Relaxed structures from a DFT study of a Ge dangling bond (backed by three O) near the interface of GeO2 on Ge(001)

They can include metastable forms and reference structures, such as a clean host or a free molecule. Learned potentials proposed many of the starting structures, and made any amorphous part.

A reaction's end (ClGe124H5O63), relaxed in HSE06:
193
Lattice="11.3532 0 0 0 11.3532 0 0.4811 -0.3806 28.5721" pbc="T T T"
O 8.153 2.128 0.064
H 4.306 9.39 0.119
O 4.972 4.857 0.175
O 5.798 0.603 0.505
O 8.558 8.257 0.829
O 3.125 2.855 0.874
H 11.144 5.501 1.077
Ge 7.173 1.384 1.324
Ge 2.062 7.471 1.343
Ge 9.737 9.515 1.301
Ge 1.949 1.671 1.483
Ge 4.247 4.043 1.563
Ge 10.178 4.453 1.639
Ge 3.855 9.232 1.554
Ge 7.428 7.153 1.692
Ge 0.181 8.438 2.652
Ge 8.578 11.216 2.662
Ge 0.163 2.785 2.79
Ge 2.938 5.662 2.799
Ge 3.028 11.223 2.776
Ge 5.886 2.793 2.857
Ge 5.725 8.396 2.901
Ge 8.712 5.665 3.102
Ge 10.047 1.289 4.104
Ge 4.473 1.288 4.212
Ge 1.539 4.224 4.231
Ge 1.494 9.9 4.178
Ge 7.181 9.895 4.205
Ge 7.235 4.186 4.339
Ge 4.389 6.937 4.313
Ge 10.21 7.114 4.302
Ge 11.44 -0.071 5.611
Ge 8.692 2.712 5.619
Ge 3.007 2.758 5.572
Ge 2.942 8.446 5.602
Ge 8.669 8.505 5.607
Ge 5.844 -0.071 5.694
Ge 0.184 5.619 5.705
Ge 5.8 5.566 5.74
Ge 1.553 1.355 6.985
Ge 10.088 4.163 7.043
Ge 7.266 7.049 7.026
Ge 4.387 9.841 7.036
Ge 7.277 1.336 7.085
Ge 4.383 4.128 7.098
Ge 1.595 7.028 7.098
Ge 10.055 9.882 7.081
Ge 2.963 -0.071 8.408
Ge 0.166 2.754 8.45
Ge 8.658 5.603 8.424
Ge 8.665 -0.071 8.523
Ge 5.837 2.734 8.485
Ge 2.996 5.587 8.506
Ge 5.829 8.435 8.453
Ge 11.485 8.434 8.466
Ge 1.58 9.854 9.844
Ge 4.382 1.313 9.857
Ge 10.118 1.346 9.9
Ge 1.565 4.154 9.903
Ge 7.254 4.199 9.852
Ge 4.443 7.006 9.894
Ge 10.064 6.996 9.871
Ge 7.226 9.847 9.906
Ge 5.761 -0.103 11.29
Ge 11.54 -0.109 11.282
Ge 3.005 2.73 11.308
Ge 8.692 2.811 11.256
Ge 5.838 5.565 11.305
Ge 11.482 5.579 11.285
Ge 8.65 8.408 11.303
Ge 3.011 8.454 11.264
Ge 7.189 1.41 12.571
Ge 1.583 7.015 12.631
Ge 1.622 1.263 12.721
Ge 4.411 4.162 12.738
Ge 10.095 4.175 12.747
Ge 7.227 6.984 12.729
Ge 10.12 9.822 12.679
Ge 4.373 9.845 12.774
Ge 8.616 -0.021 13.874
Ge 5.834 2.725 14.142
Ge 11.566 2.696 14.075
Ge 2.955 5.61 14.083
Ge 5.772 8.376 14.147
Ge 11.578 8.39 14.108
Ge 8.67 5.614 14.156
Ge 2.983 -0.114 14.275
Ge 7.309 9.873 15.298
Ge 10.062 1.253 15.351
Ge 1.62 4.121 15.489
Ge 7.247 4.172 15.547
Ge 10.181 6.972 15.546
Ge 4.269 7.019 15.613
Ge 4.511 1.262 15.653
Ge 1.552 9.761 15.71
Ge 9.168 8.954 16.54
Ge 8.937 2.886 16.749
Ge 10.895 10.766 16.692
Ge 3.325 3.032 16.912
Ge 11.339 5.266 16.878
Ge 5.636 5.455 16.874
Ge 6.014 11.116 16.897
O 10.063 4.118 17.276
Ge 2.931 8.37 17.271
O 4.497 4.237 17.489
H 6.891 0.606 17.822
O 8.41 8.803 18.142
H 0.569 5.61 18.227
O 6.373 6.413 18.177
O 10.884 0.131 18.323
O 8.472 2.155 18.293
O 2.525 2.477 18.389
Ge 4.684 9.696 18.368
O 2.085 7.364 18.542
O 3.949 11.062 19.221
O 10.658 7.449 19.313
O 6.788 3.907 19.553
Ge 9.199 8.386 19.633
O 5.489 8.708 19.608
Ge 6.357 7.202 19.737
O 1.127 9.632 19.652
Ge 8.283 3.008 19.791
Ge 0.948 7.905 19.772
Ge 11.145 10.737 19.864
Ge 2.645 2.956 20.059
O 9.684 3.959 20.181
O 3.885 4.161 20.252
O 7.956 7.478 20.425
O 9.747 9.838 20.439
O 1.157 3.718 20.514
Ge 5.54 4.383 20.699
Ge 4.014 0.21 20.874
O 11.678 0.635 20.915
O 5.675 6.105 20.929
O 2.971 1.58 21.067
O 8.065 1.874 21.09
O 5.652 0.647 21.276
Ge 10.98 3.789 21.334
O 1.196 7.444 21.437
O 3.545 10.214 21.856
Ge 6.613 1.866 22.054
O 5.901 3.462 22.138
O 10.929 5.25 22.241
O 10.662 2.553 22.515
Ge 11.358 0.965 22.597
O 5.692 8.355 22.56
Ge 0.392 6.66 22.789
Ge 4.458 9.479 23.135
O 10.327 10.996 23.056
O 10.364 7.482 23.543
O 1.371 0.985 23.671
O 7.061 1.458 23.666
O 3.367 2.932 23.678
O 7.666 6.346 23.725
Ge 6.09 7.125 23.761
O 1.662 6.318 23.945
O 4.623 6.132 23.954
H 3.873 3.637 24.092
O 3.237 8.646 24.053
O 5.115 10.788 24.077
O 7.972 10.222 24.414
Ge 3.173 6.981 24.55
Ge 6.662 0.034 24.567
Ge 2.072 2.269 24.627
Ge 9.198 6.68 24.61
Ge 9.642 10.71 24.624
O 0.89 3.511 24.906
O 10.068 5.291 25.207
O 6 8.187 25.158
O 10.507 9.517 25.514
Cl 9.735 1.163 25.672
O 8.664 7.589 26.016
O 2.752 1.578 26.076
Ge 11.299 4.391 26.061
O 6.521 0.576 26.213
O 3.135 6.86 26.29
O 1.623 10.284 26.447
Ge 7.033 7.974 26.529
Ge 11.521 9.456 26.919
Ge 2.643 0.18 27.089
O 10.5 3.221 27.062
O 0.523 7.776 27.136
O 1.049 5.158 27.181
O 6.331 6.602 27.319
O 4.203 10.797 27.372
Ge 1.852 6.686 27.485
O 6.857 9.42 27.484
Ge 5.941 10.928 27.502
O 8.079 4.386 27.732
Ge 9.34 3.338 28.358
O 10.719 9.969 28.386
Ge 6.902 5.441 28.493
O 1.818 0.594 28.566
